Relaxed structures from a DFT study of Cu on Si's site in SiGe (F-43m); an ordered alloy

They can include metastable forms, forms that only their symmetry keeps from distorting, and reference structures, such as a clean host or a free molecule. Many lattices were held, and may come from another functional. Learned potentials proposed many of the starting structures, and made any amorphous part.

A supercell with the defect (1 Cu, 108 Ge and 107 Si atoms, charge -2, net moment 1 μB), relaxed in HSE06:
216
Lattice="-0.0001 0 -16.6403 16.6402 0 0.0001 0 -16.6402 0" pbc="T T T"
Ge 0.017 -5.512 -16.633
Ge 11.092 -5.548 -16.638
Ge 13.877 -2.765 -16.629
Si 1.332 -15.306 -15.289
Si 6.915 -15.268 -15.269
Si 12.48 -15.251 -15.251
Si 4.14 -12.51 -15.273
Si 9.702 -12.482 -15.256
Si 15.251 -12.489 -15.254
Si 1.386 -9.708 -15.259
Si 6.925 -9.715 -15.257
Si 12.483 -9.706 -15.255
Si 4.16 -6.926 -15.253
Si 9.705 -6.938 -15.254
Si 15.265 -6.918 -15.264
Si 6.93 -4.164 -15.251
Si 12.481 -4.157 -15.257
Si 1.439 -4.142 -15.257
Si 4.152 -1.441 -15.26
Si 9.704 -1.388 -15.256
Si 15.231 -1.351 -15.23
Ge 0.007 -13.879 -13.875
Ge 5.539 -13.875 -13.874
Ge 11.09 -13.867 -13.869
Ge 2.771 -11.104 -13.876
Ge 8.316 -11.096 -13.868
Ge 13.869 -11.095 -13.869
Ge 0.001 -8.317 -13.87
Ge 5.542 -8.322 -13.872
Ge 11.096 -8.321 -13.867
Ge 2.764 -5.554 -13.858
Ge 8.319 -5.549 -13.869
Ge 13.87 -5.544 -13.869
Ge 0.001 -2.773 -13.888
Ge 5.556 -2.767 -13.857
Ge 11.091 -2.775 -13.866
Ge 2.766 -0.015 -13.901
Ge 8.312 -0.001 -13.872
Ge 13.841 -0.005 -13.84
Si 4.145 -15.268 -12.498
Si 9.701 -15.255 -12.484
Si 15.249 -15.252 -12.48
Si 1.379 -12.483 -12.483
Si 6.926 -12.486 -12.487
Si 12.479 -12.48 -12.482
Si 4.156 -9.715 -12.488
Si 9.705 -9.708 -12.481
Si 15.254 -9.704 -12.484
Si 1.392 -6.944 -12.472
Si 6.931 -6.936 -12.483
Si 12.484 -6.932 -12.481
Si 4.162 -4.164 -12.483
Si 9.707 -4.163 -12.48
Si 15.263 -4.153 -12.488
Si 1.384 -1.389 -12.494
Si 6.942 -1.393 -12.471
Si 12.462 -1.386 -12.463
Ge 2.773 -13.871 -11.1
Ge 8.316 -13.868 -11.097
Ge 13.867 -13.864 -11.092
Ge 0 -11.09 -11.095
Ge 5.545 -11.096 -11.097
Ge 11.093 -11.094 -11.094
Ge 2.773 -8.331 -11.093
Ge 8.319 -8.32 -11.095
Ge 13.869 -8.318 -11.092
Ge 0 -5.548 -11.096
Ge 5.545 -5.549 -11.094
Ge 11.097 -5.546 -11.093
Ge 2.771 -2.773 -11.1
Ge 8.326 -2.775 -11.088
Ge 13.869 -2.775 -11.095
Ge 0.001 -0.002 -11.098
Ge 5.542 -0.001 -11.101
Ge 11.083 0.001 -11.087
Si 1.386 -15.255 -9.709
Si 6.929 -15.255 -9.712
Si 12.479 -15.252 -9.707
Si 4.158 -12.482 -9.711
Si 9.706 -12.482 -9.707
Si 15.253 -12.476 -9.706
Si 1.387 -9.706 -9.705
Si 6.932 -9.709 -9.708
Si 12.482 -9.706 -9.706
Si 4.16 -6.939 -9.709
Si 9.708 -6.933 -9.706
Si 15.256 -6.932 -9.704
Si 1.387 -4.16 -9.709
Si 6.934 -4.163 -9.708
Si 12.484 -4.16 -9.704
Si 4.158 -1.388 -9.71
Si 9.708 -1.388 -9.705
Si 15.255 -1.386 -9.707
Ge 13.867 -16.638 -8.321
Ge 0 -13.864 -8.322
Ge 5.544 -13.868 -8.323
Ge 11.095 -13.866 -8.317
Ge 2.773 -11.089 -8.325
Ge 8.319 -11.095 -8.32
Ge 13.868 -11.091 -8.316
Ge 0.002 -8.319 -8.316
Ge 5.547 -8.322 -8.317
Ge 11.096 -8.318 -8.318
Ge 2.775 -5.549 -8.323
Ge 8.321 -5.546 -8.317
Ge 13.872 -5.545 -8.315
Ge 0.003 -2.771 -8.318
Ge 5.548 -2.775 -8.323
Ge 11.093 -2.773 -8.321
Ge 2.773 -0.001 -8.318
Ge 8.326 0.001 -8.329
Si 6.95 -1.387 -6.951
Si 4.162 -15.252 -6.933
Si 9.706 -15.253 -6.933
Si 15.258 -15.256 -6.933
Si 1.39 -12.471 -6.943
Si 6.931 -12.481 -6.933
Si 12.484 -12.481 -6.929
Si 4.159 -9.707 -6.93
Si 9.708 -9.706 -6.932
Si 15.257 -9.705 -6.924
Si 1.387 -6.928 -6.928
Si 6.933 -6.932 -6.93
Si 12.484 -6.932 -6.929
Si 4.158 -4.159 -6.935
Si 9.71 -4.16 -6.929
Si 15.258 -4.154 -6.924
Si 1.388 -1.386 -6.925
Si 12.475 -1.385 -6.938
Ge 2.764 -13.86 -5.557
Ge 13.863 -2.76 -5.55
Ge 5.571 -0.006 -5.572
Ge 0.004 -16.631 -5.54
Ge 11.093 -16.638 -5.545
Ge 8.32 -13.865 -5.545
Ge 13.87 -13.869 -5.543
Ge 0.001 -11.1 -5.541
Ge 5.545 -11.096 -5.544
Ge 11.097 -11.091 -5.545
Ge 2.774 -8.317 -5.542
Ge 8.321 -8.319 -5.544
Ge 13.874 -8.312 -5.539
Ge 0.017 -5.528 -5.532
Ge 5.545 -5.545 -5.544
Ge 11.099 -5.544 -5.541
Ge 2.786 -2.768 -5.542
Ge 8.319 -2.775 -5.545
Si 1.428 -15.269 -4.162
Si 6.931 -15.254 -4.163
Si 12.482 -15.257 -4.153
Si 4.158 -12.49 -4.161
Si 9.707 -12.477 -4.16
Si 1.387 -9.708 -4.156
Si 6.93 -9.705 -4.159
Si 12.489 -9.706 -4.156
Si 9.71 -6.932 -4.158
Si 15.262 -6.918 -4.151
Si 6.926 -4.154 -4.151
Si 12.49 -4.154 -4.155
Si 4.182 -1.356 -4.184
Si 9.706 -1.387 -4.158
Si 15.254 -1.389 -4.161
Si 15.267 -12.5 -4.145
Si 4.151 -6.92 -4.149
Si 1.379 -4.115 -4.131
Ge 13.876 -16.632 -2.768
Ge 0.005 -13.91 -2.766
Ge 5.533 -13.884 -2.764
Ge 11.092 -13.864 -2.772
Ge 2.77 -11.104 -2.771
Ge 8.317 -11.092 -2.773
Ge 13.873 -11.099 -2.772
Ge 0.006 -8.313 -2.768
Ge 5.543 -8.317 -2.772
Ge 11.098 -8.319 -2.771
Ge 2.781 -5.513 -2.758
Ge 8.318 -5.549 -2.773
Ge 13.885 -5.525 -2.756
Ge 5.526 -2.774 -2.772
Ge 11.096 -2.771 -2.77
Ge 2.722 -0.097 -2.801
Ge 8.316 -0.002 -2.772
Ge 0.036 -2.672 -2.749
Si 4.117 -15.311 -1.437
Si 9.705 -15.255 -1.387
Si 1.384 -12.503 -1.389
Si 6.927 -12.486 -1.393
Si 12.47 -12.471 -1.382
Si 4.155 -9.708 -1.387
Si 9.708 -9.706 -1.386
Si 15.258 -9.708 -1.386
Si 1.388 -6.914 -1.385
Si 6.942 -6.944 -1.381
Si 12.488 -6.926 -1.386
Si 9.705 -4.16 -1.386
Si 15.29 -4.109 -1.396
Cu 1.411 -1.356 -1.359
Si 6.92 -1.389 -1.389
Si 12.49 -1.385 -1.385
Si 15.253 -15.268 -1.341
Si 4.157 -4.143 -1.334
Ge 2.755 -13.922 -0.016
Ge 8.313 -13.871 -0.001
Ge 13.856 -13.859 -0.009
Ge 0.002 -11.104 -0.003
Ge 5.537 -11.105 -0.001
Ge 11.088 -11.089 0
Ge 2.772 -8.314 -0.002
Ge 8.322 -8.33 0
Ge 13.872 -8.316 0.001
Ge 5.556 -5.555 -0.009
Ge 8.314 -2.773 -0.002
Ge 2.732 -2.727 -0.043
Ge 16.618 -0.092 -0.047
Ge 5.512 -0.016 -0.006
Ge 11.096 -0.001 0
